Relaxed point defects in LuLi3I6 (C2/m)

Each is one defect in a periodic cell, named by the atoms that it adds and removes. Nearby atoms may have rearranged, and its site needn't be the most stable one. Unless it was free, the lattice is the bulk crystal's, which may come from another functional.

Te in place of one I atom (I29Li15Lu5Te, charge -1), loosely relaxed in r2SCAN+rVV10:
50
Lattice="-9.9138 0 6.8771 8.5476 -6.3901 6.8631 8.5476 6.3901 6.8631" pbc="T T T"
Li 2.324 0.1 3.295
Li -4.946 0.005 3.439
I 3.699 -2.07 5.065
I 3.747 2.118 5.145
I -0.077 -0.051 5.249
I -7.417 -0.01 5.204
Lu -2.532 0.004 6.872
Lu 4.858 -0.005 6.852
Lu 8.64 -6.227 6.997
I 2.397 -0.003 8.521
I 9.772 0.019 8.498
I 6.041 6.33 8.497
I 2.327 -4.313 8.629
I 5.984 -2.086 8.636
I -4.941 0.018 8.554
I -1.349 2.07 8.648
I 9.678 4.242 8.63
Te 9.711 -4.274 8.651
I -1.372 -2.092 8.651
I 6.012 2.059 8.665
I 2.3 4.293 8.654
Li 10.813 -2.195 10.109
Li 7.409 -4.558 10.158
Li -0.101 -4.488 10.342
Li -3.77 -1.951 10.328
Li 3.597 -1.937 10.293
Li -0.097 -0.01 10.307
Li 7.299 -0.027 10.293
Li 3.593 1.93 10.3
Li 10.962 1.945 10.274
Li -0.135 4.503 10.344
Li 7.293 4.476 10.271
Li -3.752 2.015 10.374
I -2.535 -4.302 11.925
I 4.905 -4.313 11.926
I 1.189 -2.083 11.946
I 8.483 -2.075 11.999
I 12.137 -0.041 12.024
I 1.19 2.072 11.954
I 8.556 2.093 11.955
I -2.478 4.35 11.975
I 4.861 4.3 11.97
I -2.581 0 12.099
I 4.779 0.002 12.08
Lu 9.721 -0.014 13.709
Lu 2.322 -0.017 13.758
I 7.26 0.03 15.383
I 3.523 -2.078 15.496
I 3.48 2.081 15.502
Li 4.783 -0.029 17.221

Te in place of one I atom (I29Li15Lu5Te, charge +1), loosely relaxed in r2SCAN+rVV10:
50
Lattice="-9.9138 0 6.8771 8.5476 -6.3901 6.8631 8.5476 6.3901 6.8631" pbc="T T T"
Li 2.737 -0.154 3.505
I 3.804 -2.154 5.139
I -0.071 0.183 5.143
I 3.657 2.05 5.054
Lu -2.511 -0.015 6.822
Lu 4.876 0.036 6.854
Te 9.962 -4.007 8.196
I 6.189 -6.184 8.525
I 6.179 -2.039 8.542
I 2.404 -0.142 8.485
I -4.942 -0.03 8.516
I -1.451 2.194 8.53
I 9.781 0.191 8.621
I 2.293 4.256 8.595
I 2.277 -4.329 8.706
I -1.288 -2.014 8.661
I 5.953 2.102 8.669
I 9.746 4.505 8.709
Li 3.807 -2.154 9.934
Li -0.326 0.222 10.068
Li -0.148 -4.664 10.232
Li -0.181 4.415 10.201
Li -3.709 -1.902 10.328
Li 10.933 -1.914 10.273
Li 7.299 0.08 10.313
Li 3.561 1.766 10.288
Li -3.821 1.969 10.279
Li 7.296 4.603 10.283
Li 3.592 6.284 10.267
Li 11.034 1.995 10.436
Li 7.048 -4.234 10.473
I -2.521 -4.32 11.842
I 8.537 -2.063 11.901
I 1.128 1.816 11.9
I 4.929 4.268 11.942
I 4.709 -4.352 11.99
I 4.591 -0.305 12.027
I 8.566 2.13 12.009
I -2.507 4.286 12.019
I 1.105 6.209 11.995
I 12.18 -0.004 12.129
I -2.579 0.067 12.073
I 0.886 -2.562 12.823
Lu -1.326 -6.344 13.664
Lu 9.7 -0.01 13.72
Lu 2.336 0.007 13.909
I 7.2 -0.031 15.292
I 3.518 2.137 15.476
I 3.55 -2.032 15.67
Li 4.765 -0.006 17.247

Te in place of one I atom (I29Li15Lu5Te, charge +3), loosely relaxed in r2SCAN+rVV10:
50
Lattice="-9.9138 0 6.8771 8.5476 -6.3901 6.8631 8.5476 6.3901 6.8631" pbc="T T T"
Li 2.595 -0.258 3.765
I 3.596 2.036 5.045
I 3.831 -2.172 5.275
I -0.076 0.027 5.271
Lu -2.586 -0.039 6.884
Lu 4.811 0.12 6.951
I 6.796 -5.516 8.397
I -5.098 -0.093 8.49
I 2.485 -4.345 8.608
I 2.34 -0.046 8.621
I 9.784 0.067 8.62
I -1.513 2.13 8.609
I 2.375 4.206 8.619
I -1.36 -2.055 8.686
I 5.978 2.242 8.655
I 6.026 -1.816 8.793
I 9.787 4.329 8.774
Li 0.022 -4.467 9.843
Li 3.685 -2.014 10.149
Li -0.067 4.289 10.103
Li -0.281 0.187 10.224
Li -3.84 -1.74 10.332
Li -3.899 1.784 10.271
Li 3.603 6.271 10.294
Li 7.26 0.231 10.36
Li 3.585 1.875 10.378
Li 11.083 -1.795 10.471
Li 11.127 1.903 10.523
Li 7.427 4.23 10.642
Li 7.197 -4.204 10.982
I -2.494 -4.285 11.661
I 8.653 -2.061 11.892
I -2.607 4.211 11.948
I 4.902 4.27 11.924
I 1.164 6.339 11.881
I 4.716 -4.354 11.993
I 1.142 2.05 12.029
I 4.648 -0.166 12.147
I 8.664 2.089 12.054
I 0.909 -2.251 12.161
I -2.62 0.032 12.151
I 12.353 -0.043 12.201
Lu -1.113 6.003 13.563
Lu 9.816 -0.069 13.767
Te -1.011 -3.596 13.919
Lu 2.302 0.077 13.879
I 7.274 -0.09 15.315
I 3.183 -2.334 15.42
I 3.676 1.941 15.686
Li 4.598 -0.543 16.921

Te in place of one I atom (I29Li15Lu5Te, charge +2, atomic moments summing to 0.6 μB), loosely relaxed in r2SCAN+rVV10:
50
Lattice="-9.9138 0 6.8771 8.5476 -6.3901 6.8631 8.5476 6.3901 6.8631" pbc="T T T"
Li 2.576 -0.265 3.667
I 3.579 2.036 4.982
I 3.794 -2.179 5.217
I -0.038 -0.004 5.338
Lu -2.571 -0.062 6.891
Lu 4.81 0.11 6.88
Te 9.298 -3.8 7.574
I -5.049 -0.07 8.498
I 6.697 -5.719 8.6
I 2.361 -0.062 8.59
I 9.777 0.157 8.605
I -1.492 2.135 8.571
I 5.965 2.234 8.613
I 2.357 4.23 8.579
I 2.373 -4.331 8.679
I -1.354 -2.055 8.707
I 6.084 -1.892 8.673
I 9.757 4.409 8.674
Li -0.116 -4.57 10.071
Li 3.759 -2.024 10.082
Li -0.098 4.307 10.117
Li -0.31 0.185 10.166
Li 7.245 0.19 10.298
Li -3.867 1.837 10.276
Li 3.577 1.875 10.333
Li 3.595 6.309 10.283
Li -3.793 -1.882 10.36
Li 11.058 -1.733 10.406
Li 11.085 1.974 10.421
Li 7.449 4.362 10.477
Li 7.24 -4.28 11.001
I -2.5 -4.431 11.764
I 8.634 -2.039 11.85
I 1.119 1.94 11.941
I -2.625 4.207 11.919
I 4.933 4.289 11.886
I 1.191 6.209 11.92
I 4.738 -4.351 12.036
I 8.607 2.111 12.008
I 4.637 -0.178 12.088
I -2.616 0.02 12.11
I 12.284 0.024 12.195
I 0.921 -2.439 12.472
Lu -1.236 6.16 13.469
Lu 9.776 -0.022 13.744
Lu 2.297 0.051 13.861
I 7.249 -0.097 15.274
I 3.343 -2.171 15.538
I 3.551 2.069 15.529
Li 4.693 -0.189 17.04
